Relaxed point defects in Hf2Ti3N4 (P-3m1)

Each is one defect in a periodic cell, named by the atoms that it adds and removes. Nearby atoms may have rearranged, and its site needn't be the most stable one. Unless it was free, the lattice is the bulk crystal's, which may come from another functional.

One interstitial N atom (Hf18N37Ti27), relaxed in r2SCAN with the lattice free:
82
Lattice="-4.6399 -8.0366 0 0 16.0731 0 0 26.7885 -12.477" pbc="T T T"
N -4.639 16.965 -11.273
N -3.092 19.644 -11.273
N -4.639 22.325 -11.26
N -1.545 22.322 -11.259
N -3.095 25 -11.26
N -4.639 27.681 -11.259
N -1.546 27.68 -11.273
N -3.093 30.359 -11.259
N -1.543 33.037 -11.26
Hf -3.081 17.852 -9.956
Hf -4.639 20.549 -9.956
Hf -1.557 25.888 -9.956
Hf -4.639 15.184 -9.929
Hf -1.55 20.534 -9.929
Hf -3.095 23.217 -9.931
Hf -4.639 25.892 -9.931
Hf -3.088 28.571 -9.929
Hf -1.543 31.254 -9.931
N -4.639 18.751 -8.747
N -4.639 13.393 -8.611
N -3.091 16.07 -8.616
N -1.543 18.75 -8.616
N -3.092 21.432 -8.616
N -4.639 24.109 -8.598
N -1.547 24.107 -8.616
N -3.095 26.787 -8.616
N -1.547 29.469 -8.616
Ti -4.639 11.612 -7.436
Ti -3.097 14.284 -7.436
Ti -4.639 17.023 -7.439
Ti -1.55 16.967 -7.427
Ti -3.143 19.615 -7.439
Ti -4.639 22.318 -7.427
Ti -1.541 22.32 -7.436
Ti -3.089 25.004 -7.427
Ti -1.495 27.651 -7.439
N -4.639 18.751 -6.246
Ti -4.639 4.405 -5.053
Ti -3.097 7.145 -5.057
Ti -4.639 9.816 -5.057
Ti -1.495 9.85 -5.053
Ti -3.089 12.498 -5.065
Ti -4.639 15.184 -5.065
Ti -1.541 15.182 -5.057
Ti -3.143 17.887 -5.053
Ti -1.55 20.534 -5.065
N -3.091 5.358 -3.876
N -4.639 8.035 -3.882
N -1.547 8.033 -3.876
N -3.095 10.715 -3.876
N -4.639 13.393 -3.894
N -1.547 13.395 -3.876
N -3.092 16.07 -3.876
N -1.543 18.751 -3.876
N -4.639 2.678 -3.745
Hf -4.639 6.245 -2.564
Hf -1.543 6.248 -2.561
Hf -3.088 8.931 -2.564
Hf -4.639 11.61 -2.561
Hf -3.095 14.285 -2.561
Hf -1.55 16.967 -2.564
Hf -4.639 0.879 -2.537
Hf -3.081 3.577 -2.537
Hf -1.557 11.614 -2.537
N -4.639 -0.897 -1.232
N -3.092 1.785 -1.219
N -4.639 4.464 -1.219
N -1.543 4.465 -1.232
N -3.093 7.143 -1.234
N -4.639 9.82 -1.234
N -1.546 9.821 -1.219
N -3.095 12.502 -1.232
N -1.545 15.18 -1.234
Ti -4.639 -2.68 -0.008
Ti -3.096 -0.007 -0.008
Ti -4.639 2.678 -0.009
Ti -1.542 2.684 -0.008
Ti -3.085 5.357 -0.008
Ti -4.639 8.035 -0.006
Ti -1.542 8.029 -0.008
Ti -3.096 10.72 -0.008
Ti -1.553 13.393 -0.008
